Relaxed structures from a DFT study of GeF4 adsorbed on hydroxylated α-Al2O3(0001), with 15.3 bridging OH per nm²

They can include metastable forms and reference structures, such as a clean host or a free molecule. Learned potentials proposed many of the starting structures, and made any amorphous part.

The free adsorbate (4 F and 1 Ge atoms), relaxed in r2SCAN+rVV10:
5
pbc="F F F"
Ge 0 0 0
F 1.215 -0.905 -0.743
F 0.504 1.604 0.146
F -0.316 -0.633 1.532
F -1.403 -0.066 -0.935

A slab (49 Al, 4 F, 1 Ge, 21 H and 84 O atoms), relaxed in r2SCAN+rVV10 with the first 35 atoms held:
159
Lattice="12.5758 0 0 -6.2879 10.891 0 0 0 24" pbc="T T F"
Al 0.001 0 5
Al 8.085 1.556 5
Al 3.594 3.112 5
Al -0.897 4.668 5
Al 7.187 6.224 5
Al 2.696 7.78 5
Al -1.796 9.335 5
O 11.002 0.59 5.137
O 1.299 1.069 5.137
O 3.871 1.453 5.137
O 6.511 2.146 5.137
O 9.383 2.625 5.137
O -0.621 3.009 5.137
O 2.019 3.702 5.137
O 4.892 4.181 5.137
O 7.464 4.565 5.137
O -2.472 5.258 5.137
O 0.401 5.737 5.137
O 2.972 6.121 5.137
O 5.612 6.814 5.137
O -4.091 7.293 5.137
O -1.519 7.677 5.137
O 1.121 8.369 5.137
O 3.994 8.848 5.137
O 6.565 9.233 5.137
O -3.37 9.925 5.137
O -0.498 10.404 5.137
O 2.074 10.789 5.137
Al 5.391 1.038 6.002
Al 0.899 2.594 6.002
Al 8.984 4.149 6.002
Al 4.492 5.705 6.002
Al 0.001 7.261 6.002
Al -4.49 8.817 6.002
Al 3.594 10.373 6.002
Al 2.694 0.52 6.279
Al 10.78 2.076 6.283
Al 6.29 3.632 6.28
Al 1.796 5.185 6.283
Al -2.694 6.741 6.282
Al 5.394 8.298 6.28
Al 0.898 9.856 6.279
O 4.27 0.067 7.271
O 6.791 0.559 7.277
O 9.594 0.929 7.282
O -0.217 1.621 7.279
O 2.296 2.116 7.276
O 5.104 2.49 7.277
O 7.87 3.177 7.278
O 10.383 3.669 7.28
O 0.615 4.047 7.279
O 3.378 4.735 7.28
O 5.891 5.225 7.275
O 8.702 5.598 7.277
O -1.11 6.29 7.282
O 1.399 6.791 7.289
O 4.211 7.159 7.281
O 6.972 7.842 7.279
O -3.092 8.336 7.274
O -0.277 8.713 7.287
O 2.479 9.398 7.283
O 4.989 9.89 7.282
O -4.777 10.266 7.277
Al 2.705 7.78 8.14
Al -1.806 9.335 8.143
Al 0.003 0 8.153
Al 8.084 1.56 8.155
Al 3.588 3.112 8.154
Al -0.895 4.667 8.158
Al 7.193 6.217 8.153
Al 5.377 1.057 8.599
Al 0.895 2.592 8.615
Al 8.987 4.145 8.617
Al 4.498 5.695 8.611
Al 0.001 7.262 8.62
Al -4.498 8.812 8.614
Al 3.598 10.376 8.61
O -0.715 10.307 9.428
O 8.361 0.091 9.476
O 11.189 0.48 9.461
O 1.113 0.958 9.462
O 3.864 1.675 9.46
O 6.702 2.026 9.458
O 9.2 2.507 9.465
O -0.619 3.236 9.467
O 2.203 3.587 9.467
O 4.71 4.068 9.464
O 7.467 4.781 9.462
O -2.283 5.145 9.468
O 0.222 5.636 9.472
O 2.964 6.335 9.451
O 5.805 6.694 9.455
O 8.305 7.182 9.464
O -1.518 7.902 9.462
O 1.328 8.286 9.511
O 3.797 8.746 9.493
O 6.558 9.452 9.463
O -3.193 9.806 9.465
Al 0.82 9.89 10.307
Al 2.691 0.511 10.391
Al 10.79 2.076 10.406
Al 6.298 3.619 10.393
Al 1.796 5.17 10.407
Al -2.69 6.738 10.396
Al 5.413 8.279 10.391
Al 12.554 0.018 10.723
Al 8.086 1.569 10.739
Al 3.576 3.125 10.724
Al -0.917 4.689 10.735
Al 7.173 6.235 10.726
Al 2.714 7.73 10.698
Al -1.824 9.346 10.722
O 6.966 0.407 11.544
O 4.249 7.283 11.537
O -0.242 8.909 11.538
H 4.799 0.624 11.627
O 9.627 1.105 11.557
O -0.414 1.537 11.623
O 2.442 1.995 11.6
O 5.117 2.639 11.567
O 7.66 3.083 11.627
O -2.049 3.562 11.602
O 0.624 4.221 11.577
O 3.171 4.644 11.62
O 6.044 5.101 11.6
O 8.712 5.766 11.569
O -1.316 6.215 11.625
O 1.557 6.688 11.601
O 6.768 7.763 11.614
O -2.934 8.222 11.614
H 3.376 9.816 11.636
O 5.102 9.785 11.576
O -4.775 10.425 11.563
O -2.218 10.873 11.612
H 0.344 2.145 11.658
H 8.415 3.695 11.669
H 3.917 5.266 11.664
H -0.564 6.83 11.655
H 7.513 8.384 11.66
O 2.525 9.308 11.844
H 7.006 0.222 12.487
H 9.77 1.195 12.501
H 2.79 1.73 12.454
H 5.279 2.893 12.476
H -1.729 3.281 12.463
H 0.8 4.44 12.492
H 6.399 4.843 12.454
H 8.879 5.999 12.482
H 1.814 6.484 12.505
H 4.427 7.477 12.463
H -2.565 7.952 12.459
H -0.127 9.182 12.457
H 5.32 9.533 12.481
H -4.618 10.64 12.482
Ge 2.481 9.267 13.676
F 0.793 9.835 13.849
F 4.154 8.703 13.907
F 1.944 7.709 14.229
F 2.985 10.834 14.235

A slab (49 Al, 4 F, 1 Ge, 21 H and 84 O atoms), relaxed in r2SCAN+rVV10 with the first 35 atoms held:
159
Lattice="12.5758 0 0 -6.2879 10.891 0 0 0 24" pbc="T T F"
Al 0.001 0 5
Al 8.085 1.556 5
Al 3.594 3.112 5
Al -0.897 4.668 5
Al 7.187 6.224 5
Al 2.696 7.78 5
Al -1.796 9.335 5
O 11.002 0.59 5.137
O 1.299 1.069 5.137
O 3.871 1.453 5.137
O 6.511 2.146 5.137
O 9.383 2.625 5.137
O -0.621 3.009 5.137
O 2.019 3.702 5.137
O 4.892 4.181 5.137
O 7.464 4.565 5.137
O -2.472 5.258 5.137
O 0.401 5.737 5.137
O 2.972 6.121 5.137
O 5.612 6.814 5.137
O -4.091 7.293 5.137
O -1.519 7.677 5.137
O 1.121 8.369 5.137
O 3.994 8.848 5.137
O 6.565 9.233 5.137
O -3.37 9.925 5.137
O -0.498 10.404 5.137
O 2.074 10.789 5.137
Al 5.391 1.038 6.002
Al 0.899 2.594 6.002
Al 8.984 4.149 6.002
Al 4.492 5.705 6.002
Al 0.001 7.261 6.002
Al -4.49 8.817 6.002
Al 3.594 10.373 6.002
Al 2.695 0.52 6.279
Al 10.778 2.075 6.279
Al 6.289 3.632 6.283
Al 1.798 5.188 6.279
Al -2.695 6.74 6.282
Al 5.39 8.297 6.282
Al 0.902 9.854 6.28
O 4.277 0.063 7.284
O 6.786 0.554 7.282
O 9.596 0.931 7.277
O -0.22 1.623 7.272
O 2.299 2.114 7.277
O 5.102 2.484 7.281
O 7.868 3.177 7.278
O 10.381 3.672 7.275
O 0.612 4.046 7.277
O 3.377 4.732 7.277
O 5.892 5.225 7.278
O 8.7 5.603 7.278
O -1.113 6.291 7.279
O 1.4 6.781 7.276
O 4.21 7.154 7.277
O 6.974 7.846 7.281
O -3.092 8.347 7.287
O -0.279 8.715 7.281
O 2.48 9.398 7.279
O 4.992 9.893 7.274
O -4.769 10.27 7.287
Al 12.566 -0.001 8.144
Al 3.592 3.115 8.15
Al -1.787 9.335 8.139
Al 8.087 1.555 8.152
Al -0.904 4.669 8.153
Al 7.189 6.223 8.156
Al 2.701 7.775 8.153
Al 5.395 1.038 8.611
Al 0.885 2.611 8.599
Al 8.98 4.148 8.614
Al 4.495 5.701 8.615
Al 0.008 7.253 8.611
Al -4.491 8.819 8.62
Al 3.587 10.368 8.614
O 1.085 0.975 9.436
O -1.526 7.891 9.448
O 8.357 0.117 9.462
O 11.181 0.472 9.464
O 3.868 1.643 9.477
O 6.698 2.036 9.457
O 9.199 2.515 9.461
O -0.627 3.232 9.459
O 2.21 3.581 9.458
O 4.708 4.062 9.46
O 7.465 4.791 9.465
O -2.289 5.144 9.465
O 0.219 5.625 9.463
O 2.975 6.337 9.462
O 5.801 6.7 9.466
O 8.305 7.191 9.469
O 1.314 8.253 9.46
O 3.814 8.738 9.464
O 6.565 9.459 9.459
O -3.164 9.842 9.506
O -0.692 10.299 9.497
Al 2.617 0.552 10.318
Al 10.778 2.069 10.392
Al 6.298 3.629 10.401
Al 1.806 5.176 10.391
Al -2.697 6.726 10.405
Al 5.396 8.293 10.394
Al 0.926 9.843 10.404
Al 12.545 0.012 10.724
Al 8.066 1.576 10.722
Al 3.591 3.125 10.726
Al -0.916 4.68 10.723
Al 7.166 6.241 10.732
Al 2.683 7.791 10.725
Al -1.78 9.285 10.694
O 5.132 2.65 11.548
O -0.244 8.852 11.54
O -4.737 10.461 11.528
H 5.096 0.541 11.623
O 6.907 0.453 11.57
O 9.601 1.091 11.562
O -0.423 1.538 11.614
O 2.475 1.967 11.566
H 0.317 2.167 11.64
O 7.67 3.095 11.621
O -2.05 3.552 11.598
O 0.626 4.198 11.564
O 3.171 4.638 11.623
O 6.033 5.112 11.601
O 8.707 5.774 11.576
O -1.321 6.2 11.617
O 1.552 6.659 11.604
O 4.223 7.319 11.567
O 6.769 7.768 11.622
O -2.937 8.24 11.595
H 7.526 8.376 11.649
O 2.28 9.315 11.62
O 5.15 9.775 11.614
H 8.425 3.705 11.657
H 3.926 5.249 11.664
H -0.569 6.813 11.655
H 3.025 9.936 11.668
O -1.993 10.859 11.83
H 7.096 0.253 12.492
H 9.759 1.305 12.481
H 2.659 1.851 12.503
H 5.237 2.776 12.492
H -1.702 3.287 12.453
H 0.79 4.445 12.475
H 6.364 4.83 12.457
H 8.879 6.014 12.487
H 1.918 6.392 12.451
H 4.39 7.553 12.479
H -2.632 8.047 12.488
H -0.064 8.917 12.479
H 5.519 9.504 12.459
H -4.616 10.637 12.469
Ge -2.045 10.798 13.663
F 4.044 1.635 13.965
F -1.88 9.073 13.977
F -3.758 10.637 14.035
F 5.925 0.072 14.13
